Relaxed surfaces of YRuO3 (Pnma)

Miller indices refer to the conventional cell with roughly a = 5.8 Å, b = 7.5 Å, c = 5.1 Å. A slab's termination, or an adsorbate's site, needn't be the most stable one. Unless it was free, the lattice is the bulk crystal's, which may come from another functional.

A (121) slab with H added as an adsorbate (HO36Ru12Y12, net moment 3 μB), relaxed in r2SCAN with the first 19 atoms held:
61
Lattice="7.8407 0 0 -1.0295 10.804 0 0 0 23.0164" pbc="T T F"
O 3.988 1.636 6.545
O 6.882 9.1 6.47
O 0.011 3.307 6.669
O 4.162 6.908 6.746
O 2.1 5.058 6.972
Y 2.147 2.735 7.231
Y 5.89 2.705 7.422
Ru -0.471 10.579 7.406
Ru 4.447 0.003 7.534
O 6.456 0.57 7.556
Ru 0.224 5.071 7.572
Ru 4.011 5.21 7.593
O 1.548 9.988 7.709
Y 2.306 7.844 7.814
Y 5.943 7.71 7.885
O 6.032 5.113 8.087
O 0.283 6.998 8.357
O 4.201 9.045 8.526
O 3.763 3.487 8.608
O 1.191 1.318 8.651
O 3.13 6.309 9.222
O 0.789 4.172 9.264
O -0.749 9.453 9.34
O 4.235 0.599 9.435
O 6.382 2.552 9.583
Y 6.4 0.037 9.823
Y 1.204 10.66 10.097
Ru 0.512 2.436 10.243
Ru -0.007 7.821 10.245
Ru 4.432 2.433 10.28
O 5.847 7.093 10.25
Ru 3.909 7.82 10.251
O 1.973 8.554 10.258
Y 6.629 4.995 10.412
Y 2.439 4.814 10.691
O 2.465 2.294 10.937
O 4.625 4.23 11.12
O 0.726 6.207 11.182
O 0.162 0.733 11.305
O 4.667 9.344 11.279
O -0.14 3.561 11.863
O 5.06 1.385 11.978
O 3.589 6.578 11.963
O -0.276 8.628 12.15
O 1.818 10.507 12.431
Y 1.89 7.933 12.61
Y 5.534 7.814 12.659
Ru 4.4 4.918 12.948
O 6.309 5.707 12.85
Ru 3.834 10.421 12.949
Ru -0.196 10.518 12.944
O 2.42 4.262 13.042
Y 2.968 2.128 13.062
Ru 0.474 5.089 13.129
Y 6.877 2 13.157
O 5.759 10.492 13.545
O 3.672 8.707 13.763
O 1.064 1.504 13.87
O 5.006 3.138 14.104
O 0.985 6.559 14.064
H 5.017 3.447 15.015

A (121) slab with H added as an adsorbate (HO36Ru12Y12, net moment 1 μB), relaxed in r2SCAN with the first 19 atoms held:
61
Lattice="7.8407 0 0 -1.0295 10.804 0 0 0 23.0164" pbc="T T F"
O 3.988 1.636 6.545
O 6.882 9.1 6.47
O 0.011 3.307 6.669
O 4.162 6.908 6.746
O 2.1 5.058 6.972
Y 2.147 2.735 7.231
Y 5.89 2.705 7.422
Ru -0.471 10.579 7.406
Ru 4.447 0.003 7.534
O 6.456 0.57 7.556
Ru 0.224 5.071 7.572
Ru 4.011 5.21 7.593
O 1.548 9.988 7.709
Y 2.306 7.844 7.814
Y 5.943 7.71 7.885
O 6.032 5.113 8.087
O 0.283 6.998 8.357
O 4.201 9.045 8.526
O 3.763 3.487 8.608
O 1.186 1.322 8.644
O 3.149 6.317 9.224
O 0.738 4.24 9.308
O -0.753 9.437 9.333
O 4.235 0.609 9.424
O 6.369 2.543 9.612
Y 6.416 0.024 9.832
Y 1.175 10.662 10.091
Ru 0.504 2.434 10.266
Ru 4.427 2.422 10.275
O 5.866 7.084 10.284
Ru 0.006 7.822 10.251
Ru 3.929 7.822 10.26
O 1.985 8.561 10.257
Y 6.656 4.985 10.377
Y 2.427 4.827 10.671
O 2.469 2.329 10.921
O 4.634 4.229 11.128
O 0.744 6.224 11.223
O 0.181 0.664 11.323
O 4.671 9.344 11.296
O -0.154 3.598 11.907
O 5.067 1.377 11.968
O 3.63 6.604 11.99
O -0.268 8.62 12.159
O 1.823 10.532 12.431
Y 1.895 7.944 12.612
Y 5.542 7.871 12.72
O 2.442 4.299 12.996
Ru 4.428 4.944 12.956
Ru 3.83 10.427 12.963
Ru -0.175 10.498 12.998
Y 6.913 1.95 13.108
Y 2.977 2.144 13.052
O 6.289 5.727 13.06
Ru 0.446 5.118 13.154
O 5.773 10.43 13.572
O 3.656 8.725 13.794
O 1.097 1.505 13.882
O 5.028 3.144 14.065
O 1.007 6.585 14.081
H 5.06 3.446 14.978

A (121) slab with H added as an adsorbate (HO36Ru12Y12, net moment 1 μB), relaxed in r2SCAN with the first 19 atoms held:
61
Lattice="7.8407 0 0 -1.0295 10.804 0 0 0 23.0164" pbc="T T F"
O 3.988 1.636 6.545
O 6.882 9.1 6.47
O 0.011 3.307 6.669
O 4.162 6.908 6.746
O 2.1 5.058 6.972
Y 2.147 2.735 7.231
Y 5.89 2.705 7.422
Ru -0.471 10.579 7.406
Ru 4.447 0.003 7.534
O 6.456 0.57 7.556
Ru 0.224 5.071 7.572
Ru 4.011 5.21 7.593
O 1.548 9.988 7.709
Y 2.306 7.844 7.814
Y 5.943 7.71 7.885
O 6.032 5.113 8.087
O 0.283 6.998 8.357
O 4.201 9.045 8.526
O 3.763 3.487 8.608
O 1.205 1.323 8.631
O 3.135 6.311 9.211
O 0.826 4.168 9.252
O -0.768 9.395 9.32
O 4.241 0.6 9.428
O 6.371 2.541 9.578
Y 5.379 10.802 9.859
Y 1.185 10.642 10.102
Ru 0.51 2.427 10.22
O 1.969 8.53 10.248
Ru 4.435 2.415 10.253
O 5.851 7.039 10.318
Ru -0.016 7.791 10.26
Ru 3.917 7.808 10.26
Y 6.649 4.942 10.381
Y 2.459 4.826 10.687
O 2.5 2.335 10.92
O 4.627 4.234 11.083
O 0.279 0.682 11.155
O 0.72 6.176 11.216
O 4.709 9.287 11.322
O -0.218 3.442 11.835
O 5.104 1.296 11.899
O 3.582 6.565 11.968
O -0.343 8.613 12.22
O 1.805 10.453 12.391
Y 1.877 7.942 12.589
Y 5.472 7.677 12.697
Ru 3.838 10.384 12.938
O 2.34 4.27 13.025
Ru 4.392 4.774 12.98
O 6.33 5.52 13.008
Y 3.018 2.101 13.072
Ru 0.409 4.951 13.116
Ru -0.225 10.461 13.062
Y 6.705 2.07 13.292
O 5.708 10.587 13.649
O 1.058 1.386 13.849
O 3.666 8.673 13.767
O 4.863 3.082 13.99
O 0.971 6.615 14.184
H 1.169 6.462 15.11
